Relaxed point defects in CaF2 (Fm-3m)

Each is one defect in a periodic cell, named by the atoms that it adds and removes. Nearby atoms may have rearranged, and its site needn't be the most stable one. Unless it was free, the lattice is the bulk crystal's, which may come from another functional.

Ca in place of one F atom (Ca21F39, charge -2, atomic moments summing to 0.4 μB), loosely relaxed in r2SCAN:
60
Lattice="-2.7196 5.4392 8.1589 8.1589 5.4392 2.7196 -8.1589 5.4392 -2.7196" pbc="T T T"
Ca -5.276 5.281 -0.168
Ca -2.695 8.088 -0.052
Ca -2.569 2.642 -0.014
F -0.017 2.705 0.04
Ca 0.053 5.136 0.173
F 1.458 6.661 1.175
F -1.217 9.289 1.229
F -3.949 4.048 1.312
F -1.429 6.637 1.256
F -3.911 9.457 1.343
F -4.156 6.757 1.354
F 1.546 9.19 1.446
F -7.04 7.238 1.485
F -1.462 3.862 1.752
Ca 0.212 1.778 2.036
Ca 0.025 7.998 2.597
Ca 2.78 5.432 2.678
Ca -5.346 8.181 2.738
Ca -2.75 10.841 2.704
Ca -2.753 5.526 2.753
Ca 0.014 3.75 3.467
F 6.588 6.337 3.786
F -1.413 12.544 3.789
F -1.271 9.725 4.008
F -4.076 6.829 4.066
F 4.082 6.812 4.101
F -1.439 7.1 4.069
F 1.413 7.102 4.111
F -9.419 9.372 4.133
F -4.011 9.509 4.104
F 1.531 9.784 4.123
F -4.041 12.215 4.064
F -6.758 9.508 4.166
F -1.696 4.543 4.548
F 1.79 4.531 4.538
Ca 2.799 8.25 5.403
Ca -5.394 10.882 5.421
Ca 0.076 10.908 5.416
Ca -2.725 13.543 5.45
Ca 0.123 5.749 5.504
Ca -2.708 8.209 5.587
F -4.08 6.685 6.625
F -1.288 12.22 6.631
F -1.314 6.784 6.706
F 4.06 9.518 6.747
F -1.241 9.583 6.738
F 1.486 6.898 6.839
F -6.653 9.395 6.759
F 1.375 9.526 6.77
F -4.124 9.598 6.784
F -6.661 12.177 6.781
F -3.999 12.208 6.774
F 1.451 12.21 6.777
Ca -2.649 16.148 7.929
Ca 2.726 10.825 8.111
Ca 0.088 13.511 8.124
Ca -0.043 8.126 8.221
F 4.059 9.418 9.409
F 1.425 9.498 9.474
F 1.444 12.192 9.517

One F vacancy (Ca39F77, charge +1), loosely relaxed in r2SCAN:
116
Lattice="-8.1589 5.4392 8.1589 -8.1589 -8.1589 5.4392 8.1589 5.4392 8.1589" pbc="T T T"
F -1.375 -1.371 1.338
Ca -2.706 0.003 2.722
F 1.36 1.364 3.84
F -4.035 -4.029 4.032
F -4.06 -1.343 4.067
F -1.336 -1.332 4.06
F -4.074 1.361 4.08
F -1.375 1.388 4.102
Ca -5.33 -5.331 5.326
Ca -2.692 -2.689 5.432
Ca -5.436 -0.011 5.435
Ca -0.003 0.001 5.437
Ca 2.717 2.725 5.424
Ca -2.749 2.726 5.47
F 1.357 1.364 6.716
F -9.278 -6.798 6.799
F -6.795 -4.314 6.795
F -4.065 -4.059 6.772
F -6.797 -1.443 6.798
F -4.077 -1.359 6.793
F -1.349 -1.349 6.79
F -6.797 1.331 6.798
F -4.093 1.368 6.81
F -1.363 1.364 6.8
F -6.825 4.05 6.788
F -4.104 4.098 6.825
F -1.379 4.094 6.816
F 1.354 4.082 6.789
F 4.059 4.073 6.777
Ca -0.004 2.724 8.147
Ca -5.437 -2.722 8.158
Ca -8.15 0.001 8.159
Ca -2.721 0.001 8.158
Ca -5.438 2.724 8.159
Ca -2.732 5.438 8.159
Ca -8.266 -5.329 8.267
F -4.106 -4.096 9.49
F -6.825 -4.049 9.531
F -4.09 -1.368 9.509
F -1.363 -1.364 9.517
F -9.515 -1.344 9.519
F -6.794 -1.331 9.518
F -1.35 1.349 9.528
F -9.506 1.374 9.508
F -6.798 1.444 9.522
F -4.078 1.361 9.52
F 1.358 1.36 9.488
F -4.065 4.062 9.545
F -1.363 4.077 9.518
F 1.358 4.085 9.506
F 4.089 4.096 9.499
F -6.798 4.318 9.523
F -9.563 -4.032 9.568
Ca -2.749 -2.725 10.849
Ca 2.727 2.753 10.842
Ca -8.165 -2.683 10.91
Ca -10.851 0.018 10.854
Ca -5.436 0.013 10.882
Ca -0.004 -0.001 10.88
Ca -8.156 2.738 10.883
Ca -2.692 2.69 10.884
Ca -0.004 5.43 10.873
Ca -5.33 5.333 10.989
F -4.075 -1.361 12.236
F -1.377 -1.387 12.221
F -12.221 -1.337 12.223
F -9.525 -1.341 12.25
F -6.797 -1.344 12.244
F -9.501 1.385 12.233
F -6.793 1.37 12.24
F 1.384 1.37 12.208
F -1.343 4.056 12.245
F 1.367 4.07 12.235
F -1.37 6.781 12.224
F 1.361 6.784 12.234
F -4.062 1.345 12.252
F -1.336 1.332 12.254
F -4.034 4.03 12.283
F -6.775 4.07 12.27
F -4.066 6.778 12.252
Ca -5.437 -2.713 13.589
Ca -8.162 0.01 13.603
Ca -2.708 -0.001 13.596
Ca -5.433 2.688 13.634
Ca 0.002 2.704 13.593
Ca -2.693 5.423 13.622
Ca -0.008 8.123 13.566
F -4.09 6.79 14.944
F -1.405 9.473 14.908
F -12.472 -1.359 14.955
F -9.595 -1.36 14.958
F -6.8 -1.359 14.958
F -4.005 -1.357 14.96
F -4.069 1.349 14.975
F -9.523 1.362 14.956
F -6.8 1.354 14.973
F -1.375 1.373 14.982
F -6.804 4.08 14.986
F -4.083 4.081 14.973
F -1.345 4.067 14.966
F -1.358 6.785 14.96
Ca -0.107 10.769 16.21
Ca -10.892 0.002 16.315
Ca -5.436 -0.005 16.327
Ca -8.164 2.716 16.329
Ca -2.746 2.744 16.334
Ca -5.447 5.439 16.317
Ca -2.747 8.136 16.302
F -9.539 1.348 17.663
F -6.805 1.358 17.685
F -4.096 1.366 17.702
F -4.092 4.089 17.687
F -4.084 6.8 17.664
F -6.802 4.077 17.759
Ca -5.442 2.716 19.051
F -6.797 4.074 20.63

One interstitial F atom (Ca39F79, charge -1), relaxed in r2SCAN:
118
Lattice="-8.1589 5.4392 8.1589 -8.1589 -8.1589 5.4392 8.1589 5.4392 8.1589" pbc="T T T"
F -1.353 -1.37 1.354
Ca -2.704 -0.023 2.703
F -3.994 1.272 3.992
F -4.086 -4.08 4.079
F -4.084 -1.37 4.081
F -1.351 -1.366 4.071
F -1.351 1.362 4.085
F 1.365 1.358 4.081
Ca -5.44 -5.455 5.437
Ca -2.735 -2.711 5.431
Ca -0.01 0.015 5.434
Ca -5.441 0.13 5.44
F -5.437 2.72 5.438
Ca -2.854 2.72 5.439
Ca 2.718 2.72 5.439
Ca -8.175 -8.136 5.457
F -6.805 -6.797 6.813
F -6.799 -4.088 6.796
F -4.081 -4.085 6.799
F -6.8 -1.372 6.797
F -4.083 -1.374 6.794
F -1.366 -1.352 6.79
F -1.351 1.363 6.797
F 1.363 1.361 6.8
F -1.35 4.077 6.795
F 1.364 4.08 6.797
F 4.073 4.08 6.8
F -6.887 1.274 6.886
F -3.997 1.271 6.888
F -6.887 4.166 6.885
F -3.993 4.167 6.886
Ca -5.44 2.721 8.029
Ca -5.442 -2.714 8.143
Ca -0.01 2.713 8.143
Ca -8.168 -5.434 8.174
Ca -8.175 -0.018 8.183
Ca -2.705 -0.018 8.182
F -9.507 -4.083 9.518
F -6.796 -4.081 9.519
F -4.086 -4.08 9.52
F -9.526 -1.367 9.533
F -6.803 -1.373 9.522
F -4.078 -1.373 9.519
F -1.354 -1.366 9.53
F -9.528 1.352 9.525
F -6.796 1.358 9.53
F -4.083 1.359 9.528
F -1.352 1.352 9.526
F 1.36 1.367 9.518
F -6.797 4.074 9.531
F -4.084 4.076 9.533
F -1.367 4.069 9.51
F 1.355 4.078 9.507
F 4.084 4.079 9.505
Ca -8.168 -2.735 10.885
Ca -2.713 -2.733 10.885
Ca -10.894 -0.008 10.888
Ca -5.44 0.003 10.864
Ca 0.014 -0.007 10.887
Ca -8.144 2.711 10.872
Ca -2.735 2.71 10.87
Ca 2.72 2.735 10.881
Ca -5.441 5.424 10.873
Ca -0.017 5.417 10.861
F -9.509 -1.351 12.246
F -6.801 -1.357 12.234
F -4.08 -1.358 12.23
F -1.37 -1.352 12.247
F -12.243 -1.35 12.24
F -9.52 1.361 12.24
F -6.792 1.361 12.239
F -4.086 1.359 12.24
F -1.36 1.36 12.238
F 1.366 1.36 12.239
F -6.8 4.078 12.247
F -4.079 4.077 12.245
F -1.371 4.073 12.231
F 1.363 4.069 12.236
F 1.269 6.712 12.155
F -4.086 6.798 12.239
F -1.373 6.802 12.242
Ca -10.863 -2.695 13.616
Ca -5.44 -2.703 13.605
Ca -8.144 0.01 13.608
Ca -2.735 0.009 13.607
Ca -5.439 2.717 13.614
Ca 0.015 2.727 13.589
Ca -2.712 5.454 13.592
Ca 0.127 8.159 13.599
F -6.797 -1.354 14.947
F -4.084 -1.354 14.946
F -9.528 1.367 14.95
F -6.794 1.362 14.95
F -4.081 1.364 14.948
F -1.351 4.087 14.947
F -12.235 -1.357 14.969
F -9.513 -1.348 14.968
F -1.366 -1.349 14.965
F -1.351 1.368 14.952
F -6.803 4.092 14.955
F -4.075 4.094 14.956
F -4.084 6.8 14.956
F -1.374 6.803 14.958
F -1.372 9.516 14.952
Ca -10.872 0.007 16.332
Ca -8.175 2.738 16.295
Ca -2.703 2.738 16.295
Ca -5.438 5.433 16.333
Ca -2.712 8.153 16.303
Ca -5.439 -0.001 16.451
F -6.887 1.447 17.59
F -3.993 1.449 17.592
F -9.533 1.359 17.678
F -6.796 4.093 17.683
F -4.081 4.094 17.679
F -4.08 6.807 17.68
Ca -5.439 2.591 19.037
F -6.796 4.089 20.395
